Relaxed surfaces of LiBN (Immm)

Miller indices refer to the conventional cell with roughly a = 3.6 Å, b = 2.6 Å, c = 11.6 Å. A slab's termination, or an adsorbate's site, needn't be the most stable one. Unless it was free, the lattice is the bulk crystal's, which may come from another functional.

A (101) slab (8 B, 8 Li and 8 N atoms), relaxed in r2SCAN+rVV10:
24
Lattice="2.5096 0 0 1.2548 5.9064 0 0 0 27.2459" pbc="T T F"
Li 2.51 2.872 7.119
N 1.255 1.488 7.583
B 2.51 0.767 7.787
B 1.255 5.021 8.348
N 2.51 4.301 8.599
Li 1.255 2.784 9.197
Li 2.51 4.345 10.7
N 1.255 2.828 11.252
B 2.51 2.111 11.507
B 2.51 0.466 12.073
N 2.51 5.652 12.318
Li 1.255 4.134 12.852
Li 2.51 5.634 14.394
N 1.255 4.116 14.928
B 2.51 3.397 15.173
B 2.51 1.752 15.739
N 1.255 1.034 15.993
Li 1.255 5.424 16.546
Li 1.255 1.078 18.049
N 1.255 5.468 18.647
B 2.51 4.748 18.898
B 2.51 3.096 19.458
N 1.255 2.375 19.663
Li 2.51 0.99 20.127

A (100) slab (12 B, 12 Li and 12 N atoms), relaxed in r2SCAN+rVV10:
36
Lattice="2.5096 0 0 0 11.1504 0 0 0 23.8096" pbc="T T F"
B 0 0.87 7
N 1.255 1.62 7.045
N 1.255 9.531 7.045
B 0 10.28 7
Li 0 3.062 7.054
Li 0 8.088 7.054
N 0 3.941 8.942
B 1.255 4.7 8.937
B 1.255 6.45 8.937
N 0 7.209 8.942
Li 1.255 2.292 8.987
Li 1.255 8.858 8.987
B 0 0.87 10.948
N 1.255 1.632 10.939
Li 0 3.245 10.922
Li 0 7.906 10.922
N 1.255 9.519 10.939
B 0 10.281 10.948
Li 1.255 2.33 12.888
N 0 3.944 12.871
B 1.255 4.705 12.862
B 1.255 6.445 12.862
N 0 7.207 12.871
Li 1.255 8.82 12.888
Li 0 3.283 14.823
Li 0 7.867 14.823
B 0 0.875 14.872
N 1.255 1.634 14.868
N 1.255 9.517 14.868
B 0 10.275 14.872
Li 1.255 2.513 16.755
N 0 3.955 16.764
B 1.255 4.705 16.81
B 1.255 6.446 16.81
N 0 7.195 16.764
Li 1.255 8.638 16.755
